Relaxed point defects in Pd2Bi (I4/mmm)

Each is one defect in a periodic cell, named by the atoms that it adds and removes. Nearby atoms may have rearranged, and its site needn't be the most stable one. Unless it was free, the lattice is the bulk crystal's, which may come from another functional.

One Pd vacancy (Bi16Pd31), relaxed in r2SCAN:
47
Lattice="7.2299 7.2299 0 0 -7.2299 8.5346 14.4599 -14.4599 17.0692" pbc="T T T"
Pd 3.616 0 2.822
Pd 7.23 3.614 2.822
Bi 5.425 -1.805 4.277
Bi 9.035 1.805 4.277
Pd 3.615 -3.615 5.647
Pd 7.23 0 5.806
Pd 1.832 -5.398 7.11
Pd 5.41 -5.41 7.064
Pd 5.398 -1.832 7.11
Pd 9.062 -1.832 7.11
Bi 3.609 -7.23 8.546
Bi 3.615 -3.615 8.507
Bi 7.23 -3.609 8.546
Pd 5.446 -5.446 9.978
Pd 9.014 -5.446 9.978
Pd 8.984 -1.754 10.007
Pd 12.676 -1.784 9.978
Pd 10.845 -3.615 11.284
Pd 7.23 -7.23 11.402
Pd 10.844 -7.23 11.356
Pd 14.46 -3.614 11.356
Bi 9.035 -9.035 12.811
Bi 12.657 -5.427 12.796
Pd 10.845 -10.845 14.182
Pd 14.46 -7.23 14.191
Pd 7.23 -10.83 14.258
Pd 10.83 -7.23 14.258
Pd 9.05 -12.64 15.598
Pd 12.628 -12.628 15.644
Pd 12.64 -9.05 15.598
Pd 16.28 -9.05 15.598
Bi 10.845 -10.845 17.041
Bi 10.851 -14.46 17.081
Bi 14.46 -14.46 17.14
Bi 14.46 -10.851 17.081
Bi 14.46 -7.23 17.067
Pd 12.706 -12.706 18.542
Pd 16.214 -12.706 18.542
Pd 16.244 -9.014 18.512
Pd 19.936 -8.984 18.542
Pd 18.075 -10.845 19.819
Bi 12.657 -16.263 21.331
Bi 16.263 -16.263 21.331
Bi 16.263 -12.657 21.331
Bi 19.885 -12.655 21.346
Pd 14.46 -18.09 22.793
Pd 18.09 -14.46 22.793

One Bi vacancy (Bi15Pd32), relaxed in r2SCAN:
47
Lattice="7.2299 7.2299 0 0 -7.2299 8.5346 14.4599 -14.4599 17.0692" pbc="T T T"
Bi 3.615 3.615 0
Pd 3.64 0 2.813
Pd 7.23 3.59 2.813
Bi 1.809 -1.809 4.248
Bi 5.421 -1.809 4.286
Bi 9.039 1.809 4.286
Pd 3.615 -3.615 5.726
Pd 7.23 0 5.753
Pd 1.745 -5.485 7.09
Pd 5.435 -5.435 7.099
Pd 5.485 -1.745 7.09
Pd 8.974 -1.745 7.09
Bi 3.47 -7.23 8.535
Bi 7.23 -7.23 8.535
Bi 10.845 -3.615 8.535
Bi 7.23 -3.47 8.535
Pd 5.435 -5.435 9.97
Pd 9.024 -5.435 9.97
Pd 12.665 -1.794 9.97
Pd 8.974 -1.745 9.979
Pd 10.82 -7.23 11.348
Pd 10.845 -3.615 11.343
Pd 14.46 -3.59 11.348
Pd 7.23 -7.23 11.358
Bi 9.039 -9.039 12.821
Bi 12.651 -5.421 12.783
Pd 14.46 -7.23 14.246
Pd 7.23 -10.87 14.256
Pd 10.845 -10.845 14.261
Pd 10.87 -7.23 14.256
Pd 9.024 -12.665 15.634
Pd 12.715 -12.715 15.625
Pd 12.665 -9.024 15.634
Pd 16.254 -9.024 15.634
Bi 10.99 -14.46 17.069
Bi 14.46 -10.99 17.069
Pd 12.715 -12.715 18.513
Pd 16.204 -12.715 18.513
Pd 16.254 -9.024 18.505
Pd 19.945 -8.974 18.513
Pd 14.46 -14.46 19.851
Pd 18.075 -10.845 19.878
Bi 12.651 -16.269 21.318
Bi 16.269 -12.651 21.318
Bi 19.881 -12.651 21.355
Pd 14.46 -18.05 22.791
Pd 18.05 -14.46 22.791
